Relaxed structures from a DFT study of these cases:
- an O vacancy with added F near the interface of orthorhombic Hf0.5Zr0.5O2(100) on amorphous SiO2
- an O vacancy near the interface of orthorhombic Hf0.5Zr0.5O2(100) on amorphous SiO2

They can include metastable forms and reference structures, such as a clean host or a free molecule. Learned potentials proposed many of the starting structures, and made any amorphous part.

A periodic cell (FHf25O173Si37Zr25, net moment 1 μB), relaxed in HSE06:
261
Lattice="11.3069 0 0 0.0483 11.343 0 0 0 25.8547" pbc="T T T"
O 9.698 7.983 0.027
O 11.208 10.251 0.06
O 6.753 1.064 0.181
O 2.893 6 0.158
O 4.968 7.645 0.239
O 9.321 1.891 0.293
O 0.36 6.785 0.322
O 7.279 8.849 0.259
O 4.91 4.136 0.409
O 2.457 10.921 0.381
Zr 2.415 1.832 0.966
Zr 9.123 4.127 0.963
Hf 1.106 4.979 0.968
Hf 3.567 9.294 1.062
Zr 11.299 8.592 1.215
Zr 4.654 5.839 1.305
Zr 6.839 10.69 1.29
Hf 10.465 0.603 1.448
Hf 5.919 2.784 1.369
Hf 8.232 7.398 1.409
O 4.245 1.62 1.789
O 8.795 10.753 1.758
O 10.916 3.716 1.855
O 6.596 6.206 1.876
O 1.867 8.46 1.887
O 7.691 3.328 2.438
O 2.018 3.406 2.446
O 5.316 10.094 2.406
O 0.932 1.095 2.473
O 8.891 5.613 2.592
O 9.906 7.933 2.57
O 3.196 5.588 2.651
O 4.159 7.917 2.66
O 11.031 10.233 2.698
O 6.477 1.025 2.751
O 0.706 6.159 2.937
O 5.293 4.056 2.999
O 7.487 8.704 2.956
O 3.014 10.752 3.038
O 9.798 1.632 3.113
Zr 4.591 0.515 3.62
Zr 0.258 2.852 3.626
Zr 2.426 7.332 3.619
Zr 7.061 5.12 3.657
Zr 9.27 9.7 3.731
Hf 7.954 1.814 4.028
Hf 3.428 4.082 4.017
Hf 10.308 6.305 4.024
Hf 5.652 8.598 3.963
Hf 1.257 10.89 3.994
O 3.51 1.998 4.464
O 10.351 4.249 4.528
O 5.842 6.544 4.474
O 1.259 8.803 4.501
O 8.109 11.107 4.534
O 5.07 10.35 5.026
O 0.516 1.293 5.054
O 7.306 3.563 5.059
O 2.76 5.821 5.115
O 9.578 8.1 5.057
O 1.685 3.557 5.227
O 8.48 5.828 5.22
O 6.208 1.296 5.34
O 3.957 8.083 5.259
O 10.721 10.388 5.277
O 4.696 4.273 5.702
O 0.19 6.54 5.717
O 6.978 8.833 5.659
O 2.473 11.099 5.719
O 9.182 2.029 5.761
Zr 2.309 1.811 6.293
Zr 9.118 4.083 6.301
Zr 4.572 6.35 6.279
Zr 0.088 8.64 6.269
Zr 6.858 10.892 6.287
Hf 10.379 0.642 6.633
Hf 8.121 7.432 6.582
Hf 3.646 9.685 6.609
Hf 5.861 2.887 6.654
Hf 1.364 5.139 6.658
O 6.424 6.258 7.107
O 1.932 8.546 7.114
O 4.148 1.748 7.152
O 10.944 3.994 7.179
O 8.683 10.856 7.187
O 0.834 1.157 7.647
O 9.896 7.969 7.633
O 5.404 10.241 7.639
O 7.629 3.444 7.715
O 3.144 5.677 7.684
O 8.768 5.705 7.833
O 11.059 10.229 7.823
O 1.995 3.409 7.912
O 4.274 7.992 7.864
O 6.525 1.168 7.984
O 0.758 6.273 8.345
O 7.524 8.589 8.31
O 9.767 1.772 8.434
O 5.251 3.987 8.398
O 3.057 10.823 8.355
Zr 4.723 0.647 8.941
Zr 6.933 5.235 8.899
Zr 2.504 7.447 8.871
Zr 9.25 9.724 8.852
Zr 0.196 2.889 8.97
Hf 10.206 6.419 9.169
Hf 1.23 10.863 9.206
Hf 7.92 1.948 9.336
Hf 3.429 4.043 9.341
Hf 5.705 8.715 9.276
O 1.204 8.771 9.633
O 5.71 6.628 9.683
O 10.288 4.361 9.818
O 3.533 1.994 9.87
O 8.35 11.3 10.007
O 0.574 1.249 10.215
O 9.6 8.156 10.216
O 5.166 10.477 10.23
O 2.752 5.858 10.254
O 10.705 10.362 10.334
O 7.303 3.716 10.396
O 8.404 5.987 10.391
O 6.191 1.462 10.636
O 1.585 3.62 10.563
O 3.902 8.213 10.551
O 7.012 8.969 10.935
O 4.681 4.325 11.042
O 11.308 6.571 11.005
O 2.272 10.774 11.091
O 9.139 2.224 11.169
Zr 4.47 6.422 11.446
Zr 0.138 8.678 11.424
Zr 2.253 1.606 11.529
Zr 9.023 4.298 11.477
Hf 9.837 0.373 11.574
Zr 6.671 10.967 11.686
Hf 1.259 5.296 11.79
Hf 8.227 7.581 11.82
Hf 5.897 3.052 12.106
O 6.4 6.39 12.153
O 1.801 8.213 12.291
Hf 3.322 9.509 12.3
O 10.881 3.967 12.456
O 8.393 11.088 12.602
F 0.187 1.548 12.8
O 2.995 5.829 12.824
O 9.878 8.26 12.849
O 10.928 10.434 12.916
O 8.802 5.822 12.978
O 3.425 0.955 13.052
O 6.044 1.267 13.138
O 5.148 10.387 13.09
O 7.462 3.83 13.214
O 4.623 7.729 13.192
O 1.917 3.266 13.304
Si 0.312 3.048 13.506
O 7.295 8.296 13.527
O 4.555 3.436 13.591
Si 6.117 7.246 13.57
Si 4.769 0.493 13.812
O 0.795 5.73 13.775
Si 10.302 9.364 13.985
Si 7.83 5.173 14.131
O 2.694 9.848 14.177
Si 2.26 6.102 14.313
Si 3.203 3.513 14.412
O 6.508 6.032 14.612
O 0.269 8.787 14.776
O 11.044 2.743 14.918
O 9.179 9.644 15.117
O 2.919 4.899 15.178
O 2.446 7.428 15.185
Si 1.836 8.934 15.165
O 4.77 0.654 15.441
O 2.882 2.362 15.506
O 8.717 5.001 15.469
O 0.359 0.33 15.991
Si 11.068 1.798 16.239
Si 4.115 1.817 16.393
O 9.508 7.38 16.434
O 9.515 1.613 16.622
O 5.07 3.135 16.55
Si 9.198 8.969 16.605
Si 9.402 5.795 16.717
O 1.751 9.549 16.683
O 10.796 5.042 17.07
Si 0.533 10.507 17.143
O 0.548 2.666 17.344
O 7.496 3.083 17.354
O 7.778 9.16 17.416
O 10.431 9.711 17.373
Si 6.031 3.583 17.769
O 3.678 1.393 17.899
Si 8.704 2.19 17.891
Si 11.08 3.848 18.14
O 8.604 5.592 18.089
O 6.074 5.16 18.152
O 0.842 11.336 18.502
O 8.111 0.951 18.717
O 9.736 3.127 18.725
Si 7.079 8.926 18.89
Si 7.317 5.82 18.999
O 5.552 2.754 19.066
O 5.471 9.082 19.198
O 7.297 7.389 19.288
Si 4.25 1.851 19.365
O 0.665 4.357 19.352
O 1.314 6.908 19.705
O 7.814 9.953 19.897
Si 8.465 0.054 20.008
Si 0.328 10.944 19.985
O 0.578 9.369 20.054
O 10.084 11.235 20.141
O 4.707 0.541 20.162
O 3.292 2.662 20.405
O 7.455 5.067 20.413
Si 1.178 5.449 20.391
O 3.102 8.74 20.44
Si 1.568 8.244 20.584
Si 4.708 8.809 20.626
O 2.64 5.093 20.937
O 1.019 0.417 21.147
O 5.082 4.348 21.244
O 7.981 0.856 21.297
O 5.214 7.458 21.365
Si 3.568 3.899 21.451
Si 4.696 0.172 21.742
Si 6.592 4.614 21.699
O 0.195 5.544 21.676
O 5.086 9.949 21.717
O 1.066 7.963 22.102
O 7.246 3.255 22.251
O 3.271 0.416 22.401
Si 7.247 1.663 22.447
Si 1.698 0.639 22.581
O 5.751 1.073 22.566
O 6.524 5.772 22.831
Si 0.464 6.642 22.843
Si 5.49 7.021 22.902
O 3.352 3.659 23.042
O 1.386 2.114 23.169
O 4.118 6.672 23.662
O 10.416 6.776 23.703
O 1.231 10.91 23.691
O 8.095 1.409 23.804
O 6.194 8.215 23.762
O 1.638 6.234 23.856
Si 2.493 2.84 24.149
Si 2.854 6.943 24.671
O 3.298 1.732 24.984
O 2.699 8.47 25.167
Si 7.941 1.907 25.305
Si 10.207 6.445 25.291
Si 5.898 8.675 25.264
Si 1.146 11.09 25.279
O 1.864 3.574 25.506
O 10.695 4.804 25.549
O 5.227 10.098 25.646
O 7.452 3.406 25.663
O 0.594 1.211 25.802
O 8.656 5.898 25.835

A periodic cell (FHf25O173Si37Zr25, net moment 1 μB), relaxed in HSE06:
261
Lattice="11.3069 0 0 0.0483 11.343 0 0 0 25.8547" pbc="T T T"
O 9.688 7.977 0.011
O 11.2 10.25 0.049
O 2.878 6.001 0.147
O 6.746 1.065 0.17
O 4.951 7.657 0.245
O 9.316 1.886 0.28
O 0.349 6.781 0.306
O 7.268 8.85 0.261
O 4.909 4.142 0.393
O 2.448 10.924 0.374
Zr 9.117 4.12 0.949
Zr 2.409 1.829 0.958
Hf 1.099 4.977 0.954
Hf 3.558 9.304 1.069
Zr 11.293 8.588 1.198
Zr 4.645 5.841 1.291
Zr 6.834 10.694 1.282
Hf 10.462 0.6 1.435
Hf 5.914 2.786 1.352
Hf 8.225 7.396 1.4
O 8.79 10.749 1.748
O 4.242 1.624 1.781
O 10.91 3.717 1.843
O 6.585 6.212 1.87
O 1.857 8.462 1.885
O 7.684 3.329 2.421
O 2.014 3.406 2.441
O 5.32 10.092 2.405
O 0.928 1.093 2.453
O 3.191 5.588 2.637
O 8.881 5.614 2.59
O 9.902 7.932 2.557
O 6.474 1.027 2.738
O 4.148 7.924 2.672
O 11.028 10.231 2.688
O 0.699 6.162 2.925
O 5.29 4.06 2.987
O 7.487 8.696 2.958
O 3.016 10.753 3.013
O 9.792 1.637 3.095
Zr 4.595 0.515 3.609
Zr 0.255 2.855 3.613
Zr 7.055 5.124 3.648
Zr 2.414 7.329 3.615
Zr 9.264 9.698 3.72
Hf 7.951 1.82 4.011
Hf 3.429 4.089 4.007
Hf 10.301 6.308 4.014
Hf 5.651 8.595 3.963
Hf 1.26 10.886 3.976
O 3.519 2.004 4.458
O 10.353 4.257 4.521
O 5.848 6.545 4.477
O 1.268 8.809 4.503
O 8.11 11.115 4.521
O 0.517 1.288 5.016
O 7.306 3.568 5.049
O 9.575 8.101 5.05
O 5.073 10.352 5.017
O 2.762 5.823 5.098
O 1.684 3.562 5.22
O 8.478 5.832 5.231
O 6.194 1.304 5.325
O 3.966 8.084 5.279
O 10.724 10.382 5.263
O 9.183 2.042 5.735
O 4.7 4.277 5.699
O 0.202 6.555 5.695
O 6.979 8.837 5.661
O 2.498 11.11 5.694
Zr 2.323 1.813 6.265
Zr 9.117 4.092 6.295
Zr 4.58 6.346 6.285
Zr 0.076 8.641 6.264
Zr 6.853 10.902 6.279
Hf 10.368 0.642 6.59
Hf 5.874 2.89 6.649
Hf 1.367 5.157 6.647
Hf 8.108 7.439 6.593
Hf 3.659 9.694 6.608
O 6.423 6.267 7.136
O 1.922 8.604 7.127
O 4.136 1.789 7.199
O 10.946 4.02 7.175
O 8.675 10.865 7.162
O 0.831 1.15 7.569
O 9.877 7.99 7.631
O 5.409 10.251 7.638
O 7.636 3.462 7.71
O 3.14 5.686 7.652
O 11.034 10.243 7.818
O 1.997 3.409 7.907
O 8.79 5.701 7.859
O 4.254 8.009 7.891
O 6.531 1.181 7.956
O 0.75 6.35 8.307
O 7.5 8.589 8.328
O 9.781 1.807 8.382
O 5.27 3.977 8.401
O 3.075 10.855 8.351
Zr 4.76 0.634 8.949
Zr 0.199 2.873 8.911
Zr 6.967 5.236 8.942
Zr 2.477 7.47 8.861
Zr 9.213 9.777 8.872
Hf 1.231 10.861 9.131
Hf 10.186 6.501 9.184
Hf 7.937 1.96 9.336
Hf 3.484 3.978 9.307
Hf 5.696 8.681 9.312
O 5.656 6.598 9.729
O 1.234 8.836 9.658
O 10.67 4.505 9.936
O 3.576 1.935 10.019
O 8.31 11.3 9.967
O 0.666 1.24 10.09
O 2.721 5.785 10.165
O 9.547 8.228 10.227
O 5.146 10.458 10.231
O 10.708 10.449 10.343
O 7.232 3.712 10.388
O 8.422 6.002 10.403
O 1.691 3.449 10.542
O 6.227 1.437 10.603
O 3.844 8.178 10.618
O 0.031 6.752 10.956
O 6.977 8.951 10.963
O 9.245 2.249 11.05
O 4.607 4.299 11.072
O 2.262 10.886 11.138
Hf 1.062 5.164 11.38
Zr 0.088 8.778 11.435
Zr 4.364 6.36 11.477
Zr 2.166 1.571 11.561
Zr 9.047 4.268 11.558
Hf 9.937 0.452 11.652
Zr 6.704 10.954 11.675
Hf 8.191 7.554 11.859
Hf 5.995 3.049 12.059
O 6.31 6.314 12.164
Hf 3.295 9.535 12.338
O 1.715 8.401 12.364
F 0.277 1.47 12.521
O 10.997 4.183 12.607
O 8.414 11.163 12.58
O 2.418 5.918 12.763
O 9.84 8.268 12.863
O 3.425 0.967 13.019
O 8.744 5.892 13.047
O 10.899 10.429 12.97
O 6.063 1.244 13.085
O 5.139 10.377 13.096
O 7.504 3.805 13.264
O 4.502 7.545 13.267
O 1.966 3.315 13.37
O 4.638 3.354 13.51
O 7.172 8.253 13.526
Si 6.045 7.144 13.594
Si 4.784 0.505 13.784
Si 0.478 3.817 13.962
Si 10.258 9.356 14.015
Si 7.836 5.153 14.182
O 2.727 9.823 14.255
Si 3.325 3.525 14.356
Si 2.217 6.022 14.411
O 0.786 5.241 14.67
O 6.49 5.971 14.656
O 11.068 2.677 14.786
O 0.222 8.791 14.817
O 3.323 5.007 14.999
O 9.115 9.612 15.13
O 2.309 7.39 15.209
Si 1.794 8.932 15.199
O 4.774 0.689 15.409
O 2.956 2.471 15.529
O 8.744 4.991 15.514
O 0.345 0.319 15.967
Si 11.079 1.811 16.146
Si 4.163 1.848 16.396
O 9.493 7.373 16.484
O 9.528 1.656 16.56
O 5.163 3.122 16.578
Si 9.159 8.96 16.629
O 1.701 9.546 16.719
Si 9.403 5.788 16.777
O 10.795 5.05 17.149
Si 0.485 10.526 17.145
O 0.576 2.686 17.246
O 7.556 3.086 17.44
O 7.742 9.143 17.44
O 10.379 9.733 17.379
Si 6.082 3.563 17.828
O 3.701 1.407 17.891
Si 8.769 2.156 17.888
Si 11.127 3.807 18.14
O 8.606 5.579 18.146
O 6.086 5.138 18.227
O 0.703 0.041 18.499
O 8.215 0.873 18.672
O 9.817 3.05 18.747
Si 7.057 8.911 18.915
O 5.588 2.709 19.103
Si 7.327 5.813 19.061
O 5.446 9.047 19.205
O 7.303 7.385 19.335
Si 4.26 1.835 19.371
O 0.737 4.285 19.352
O 1.296 6.865 19.684
O 7.768 9.954 19.923
Si 8.474 0.028 20.016
O 0.627 9.36 19.973
Si 0.318 10.925 19.987
O 4.678 0.506 20.158
O 10.074 11.135 20.253
O 3.31 2.66 20.407
Si 1.193 5.41 20.384
O 7.483 5.071 20.48
O 3.098 8.671 20.455
Si 1.553 8.208 20.553
Si 4.697 8.77 20.637
O 2.66 5.097 20.945
O 1.036 0.395 21.134
O 7.969 0.91 21.244
O 5.097 4.348 21.255
O 5.229 7.431 21.377
Si 3.583 3.897 21.453
Si 4.686 0.145 21.739
Si 6.596 4.611 21.745
O 0.202 5.504 21.666
O 5.06 9.919 21.723
O 0.998 7.955 22.058
O 7.23 3.248 22.307
O 3.273 0.411 22.413
Si 7.243 1.651 22.442
Si 1.698 0.63 22.573
O 5.756 1.039 22.553
Si 0.441 6.627 22.819
O 6.512 5.761 22.883
Si 5.485 7.015 22.921
O 3.357 3.654 23.042
O 1.387 2.107 23.157
O 4.105 6.684 23.67
O 10.394 6.751 23.683
O 1.224 10.903 23.682
O 8.095 1.371 23.793
O 1.624 6.257 23.835
O 6.187 8.217 23.77
Si 2.491 2.833 24.141
Si 2.834 6.955 24.667
O 3.296 1.729 24.98
O 2.679 8.479 25.172
Si 7.938 1.897 25.288
Si 10.195 6.438 25.277
Si 5.886 8.681 25.268
Si 1.14 11.088 25.268
O 1.858 3.571 25.496
O 10.687 4.798 25.536
O 7.452 3.399 25.64
O 5.218 10.106 25.647
O 0.587 1.21 25.786
O 8.648 5.892 25.832

A periodic cell (FHf25O173Si37Zr25, charge -1), relaxed in HSE06:
261
Lattice="11.3069 0 0 0.0483 11.343 0 0 0 25.8547" pbc="T T T"
O 9.718 7.969 0.034
O 2.919 5.994 0.115
O 11.223 10.232 0.064
O 6.766 1.061 0.181
O 4.988 7.641 0.221
O 7.299 8.848 0.248
O 9.337 1.888 0.296
O 0.396 6.79 0.309
O 4.928 4.136 0.391
O 2.471 10.913 0.379
Zr 2.412 1.82 0.983
Zr 9.143 4.127 0.976
Hf 1.148 4.998 1.016
Hf 3.584 9.286 1.057
Zr 11.307 8.578 1.233
Zr 4.659 5.837 1.295
Zr 6.846 10.684 1.298
Hf 5.922 2.784 1.366
Hf 8.235 7.39 1.407
Hf 10.469 0.592 1.458
O 4.249 1.625 1.787
O 8.802 10.752 1.753
O 10.932 3.723 1.869
O 6.605 6.199 1.862
O 1.886 8.454 1.867
O 7.688 3.321 2.436
O 5.305 10.08 2.389
O 0.931 1.082 2.481
O 2.013 3.378 2.465
O 3.133 5.56 2.571
O 8.892 5.607 2.597
O 4.172 7.88 2.641
O 9.9 7.926 2.575
O 6.476 1.014 2.744
O 11.034 10.224 2.701
O 0.687 6.172 2.925
O 7.485 8.714 2.937
O 5.282 4.079 2.98
O 3.014 10.748 3.038
O 9.799 1.63 3.111
Zr 4.59 0.512 3.63
Zr 0.25 2.844 3.647
Zr 2.43 7.325 3.616
Zr 7.064 5.116 3.661
Zr 9.278 9.688 3.742
Hf 7.95 1.812 4.032
Hf 3.42 4.075 3.999
Hf 10.303 6.298 4.044
Hf 5.657 8.589 3.955
Hf 1.261 10.886 4.008
O 3.505 1.999 4.452
O 10.349 4.242 4.537
O 5.857 6.542 4.454
O 1.259 8.796 4.485
O 8.111 11.099 4.523
O 2.764 5.799 5.044
O 5.078 10.34 5.01
O 0.513 1.29 5.072
O 7.3 3.558 5.051
O 9.568 8.089 5.059
O 1.684 3.553 5.239
O 8.482 5.815 5.232
O 3.943 8.071 5.224
O 6.21 1.292 5.319
O 10.726 10.38 5.279
O 6.975 8.814 5.65
O 4.683 4.261 5.7
O 0.198 6.536 5.711
O 2.471 11.101 5.716
O 9.179 2.016 5.759
Zr 2.312 1.83 6.32
Zr 9.106 4.069 6.327
Zr 4.552 6.347 6.273
Zr 0.087 8.627 6.28
Zr 6.872 10.892 6.275
Hf 10.39 0.638 6.647
Hf 8.1 7.409 6.599
Hf 3.63 9.661 6.591
Hf 5.836 2.878 6.659
Hf 1.372 5.131 6.681
O 4.163 1.681 7.095
O 6.4 6.219 7.113
O 1.924 8.518 7.093
O 10.93 3.994 7.198
O 8.701 10.842 7.173
O 3.089 5.803 7.577
O 9.887 7.957 7.629
O 5.411 10.23 7.61
O 0.853 1.157 7.67
O 7.604 3.432 7.703
O 4.287 7.999 7.847
O 11.078 10.231 7.83
O 6.548 1.133 7.943
O 8.731 5.689 7.86
O 2.008 3.451 7.961
O 7.526 8.601 8.294
O 3.062 10.697 8.329
O 9.772 1.775 8.423
O 5.206 3.882 8.448
O 0.73 6.279 8.356
Zr 9.264 9.714 8.845
Zr 4.729 0.563 8.875
Zr 6.858 5.203 8.945
Zr 2.509 7.417 8.859
Zr 0.216 2.887 8.991
Hf 10.183 6.385 9.179
Hf 1.266 10.889 9.232
Hf 7.918 1.935 9.317
Hf 5.712 8.719 9.257
O 3.261 1.693 9.642
O 1.23 8.783 9.644
Hf 3.48 3.811 9.658
O 5.726 6.689 9.669
O 10.3 4.358 9.847
O 8.357 11.3 9.992
O 9.594 8.14 10.21
O 5.168 10.458 10.223
O 0.544 1.243 10.262
O 2.75 5.804 10.27
O 10.716 10.345 10.327
O 7.324 3.67 10.363
O 8.377 5.969 10.416
O 3.88 8.233 10.536
O 6.118 1.448 10.578
O 1.548 3.558 10.645
O 7.032 8.994 10.927
O 4.909 4.536 10.989
O 11.313 6.578 11.011
O 2.328 10.832 11.105
O 9.143 2.217 11.166
Zr 4.463 6.488 11.445
Zr 0.138 8.664 11.405
Zr 2.38 1.646 11.516
Zr 8.975 4.282 11.501
Hf 9.868 0.384 11.55
Zr 6.684 10.977 11.672
Hf 1.25 5.303 11.806
Hf 8.224 7.595 11.826
Hf 5.746 3.021 12.061
O 6.399 6.495 12.152
O 1.799 8.247 12.31
Hf 3.326 9.528 12.321
O 10.853 3.988 12.49
O 8.405 11.105 12.579
F 0.227 1.565 12.777
O 3 5.842 12.838
O 9.883 8.278 12.852
O 10.941 10.458 12.918
O 8.781 5.843 12.993
O 3.41 0.938 13.098
O 6.045 1.261 13.137
O 5.153 10.39 13.091
O 7.404 3.863 13.189
O 4.607 7.782 13.211
O 1.899 3.272 13.327
Si 0.293 3.041 13.504
O 7.3 8.356 13.546
O 4.546 3.477 13.649
Si 6.113 7.315 13.576
Si 4.782 0.491 13.82
O 0.787 5.781 13.771
Si 10.31 9.388 13.976
Si 7.776 5.186 14.112
O 2.7 9.866 14.204
Si 2.254 6.125 14.317
Si 3.179 3.53 14.437
O 6.478 6.082 14.605
O 0.267 8.812 14.792
O 11.008 2.72 14.908
O 9.19 9.672 15.115
O 2.866 4.91 15.204
O 2.444 7.444 15.203
Si 1.835 8.948 15.177
O 4.779 0.661 15.454
O 2.874 2.37 15.531
O 8.657 5.009 15.468
O 0.35 0.327 15.993
Si 11.055 1.794 16.236
Si 4.117 1.822 16.398
O 9.49 7.387 16.419
O 9.509 1.602 16.645
O 5.071 3.14 16.563
Si 9.194 8.978 16.591
Si 9.374 5.799 16.692
O 1.746 9.556 16.704
O 10.772 5.044 17.036
Si 0.521 10.51 17.149
O 0.54 2.677 17.328
O 7.498 3.087 17.373
O 7.772 9.172 17.405
O 10.421 9.709 17.384
Si 6.031 3.591 17.774
O 3.689 1.397 17.911
Si 8.707 2.197 17.908
Si 11.075 3.865 18.116
O 6.072 5.171 18.145
O 8.607 5.605 18.087
O 0.768 0.017 18.503
O 8.118 0.965 18.747
O 9.743 3.142 18.728
Si 7.079 8.934 18.878
Si 7.316 5.828 18.99
O 5.552 2.774 19.08
O 5.473 9.1 19.194
O 0.67 4.389 19.318
O 7.291 7.398 19.277
Si 4.256 1.86 19.375
O 1.337 6.923 19.7
O 7.821 9.95 19.892
Si 8.466 0.051 20.024
O 0.605 9.387 20.038
Si 0.33 10.958 19.991
O 4.725 0.555 20.174
O 10.084 11.228 20.172
O 3.295 2.663 20.419
O 7.45 5.07 20.402
Si 1.182 5.462 20.376
O 3.116 8.746 20.459
Si 1.579 8.257 20.585
Si 4.723 8.821 20.629
O 2.634 5.089 20.935
O 1.021 0.432 21.153
O 7.969 0.832 21.318
O 5.077 4.359 21.26
O 5.247 7.471 21.352
Si 3.564 3.903 21.465
Si 6.596 4.617 21.693
O 0.191 5.56 21.654
O 5.101 9.96 21.72
Si 4.702 0.181 21.753
O 1.044 7.981 22.091
O 7.251 3.253 22.233
O 3.271 0.416 22.399
Si 7.248 1.665 22.46
Si 1.699 0.646 22.592
O 5.747 1.085 22.587
O 6.547 5.779 22.82
Si 0.465 6.649 22.833
Si 5.514 7.029 22.891
O 3.346 3.665 23.054
O 1.389 2.121 23.18
O 4.135 6.678 23.63
O 10.427 6.764 23.705
O 1.234 10.91 23.693
O 8.106 1.422 23.808
O 1.659 6.244 23.817
O 6.216 8.22 23.751
Si 2.494 2.843 24.172
Si 2.873 6.948 24.645
O 3.299 1.724 24.988
O 2.727 8.475 25.139
Si 7.954 1.909 25.316
Si 10.232 6.434 25.301
Si 5.918 8.676 25.257
Si 1.155 11.077 25.286
O 1.875 3.57 25.534
O 10.72 4.805 25.57
O 5.245 10.099 25.635
O 7.468 3.407 25.665
O 0.599 1.197 25.806
O 8.675 5.89 25.835
